Relaxed structures: I4/mmm In(101) on P4/nmm PaAs2(001)

5 cells of In(101) on 3 of PaAs2(001), with [1-3-1] along [110]; the film is strained by +2.1% and −1.5% in the plane and −0.3% along its normal. The learned potential PET-MAD placed the film on the substrate, for up to three pairs of terminations. DFT then relaxed up to 6 Å on each side of the interface, with the rest of the substrate held and the rest of the film rigid, and the same atoms of each slab alone.

The interface (As24In25Pa12), relaxed in r2SCAN+rVV10:
61
Lattice="3.9977 3.9977 0 -7.9954 3.9977 0 0 0 40.32" pbc="T T F"
As -6.003 4 6.547
As -2.005 4 6.547
As 1.992 4 6.547
Pa -4.002 2.005 7.299
Pa -0.004 2.005 7.299
Pa -4.002 6.003 7.299
As -2.008 1.989 9.537
As 1.99 1.989 9.537
As -3.994 3.993 9.536
As 0.004 3.993 9.536
As -2.008 5.986 9.537
As -3.994 7.99 9.536
Pa -5.996 3.998 11.809
Pa -1.999 3.998 11.809
Pa 1.999 3.998 11.809
As -3.998 1.999 12.482
As 0 1.999 12.482
As -3.998 5.996 12.482
As -5.996 3.998 14.741
As -1.999 3.998 14.741
As 1.999 3.998 14.741
Pa -3.998 1.999 15.414
Pa 0 1.999 15.414
Pa -3.998 5.996 15.414
As -1.99 2.005 17.666
As 2.006 2.005 17.668
As -4 3.994 17.666
As 0.001 3.992 17.667
As -1.996 6.001 17.665
As -3.996 7.994 17.666
Pa -5.995 4.003 19.862
Pa -1.99 3.998 19.863
Pa 2.005 4.005 19.863
As 0.025 2.019 20.642
As -3.991 5.997 20.621
As -0.003 5.993 20.608
In -1.843 2.478 23.084
In -7.418 4.048 23.064
In 1.419 3.348 23.243
In -4.268 4.759 23.192
In -1.08 5.598 23.228
In -1.06 0.956 25.883
In -3.501 3.348 25.944
In -0.293 4.141 25.947
In -5.891 5.742 25.876
In -2.728 6.55 25.866
In -3.051 1.913 28.684
In 0.147 2.713 28.684
In 3.345 3.513 28.684
In -5.45 4.312 28.684
In -2.252 5.112 28.684
In 0.704 0.833 31.304
In -1.694 3.232 31.304
In 1.504 4.031 31.304
In -4.093 5.63 31.304
In -0.895 6.43 31.304
In -1.134 1.371 34.004
In 2.064 2.171 34.004
In -3.533 3.77 34.004
In -0.335 4.57 34.004
In -2.733 6.968 34.004

The strained slab of I4/mmm In(101) alone (In25), relaxed in r2SCAN+rVV10:
25
Lattice="3.9977 3.9977 0 -7.9954 3.9977 0 0 0 24" pbc="T T F"
In -1.69 2.663 6.618
In 1.507 3.462 6.619
In -7.288 4.263 6.619
In -4.089 5.063 6.618
In -0.89 5.862 6.618
In -1.056 0.924 9.308
In -3.454 3.323 9.307
In -0.256 4.122 9.307
In -5.853 5.721 9.308
In -2.654 6.521 9.307
In -2.99 1.528 11.986
In 0.208 2.328 11.986
In -5.388 3.927 11.986
In -2.19 4.726 11.986
In -4.589 7.125 11.986
In -1.633 2.846 14.606
In 1.565 3.646 14.606
In -7.23 4.445 14.606
In -4.032 5.245 14.606
In -0.834 6.044 14.606
In -1.073 0.986 17.306
In -3.472 3.385 17.306
In -0.273 4.184 17.306
In -5.87 5.783 17.306
In -2.672 6.583 17.306
